Relaxed crystal structures

Sc2GaC (P63/mmc), relaxed in r2SCAN:
{"group": "P6_3/mmc", "cell": {"a": 3.298, "c": 14.641}, "sites": [["Sc", "4f", "1/3", "2/3", 0.5845], ["Ga", "2c", "1/3", "2/3", 0.25], ["C", "2a", 0, 0, 0]]}
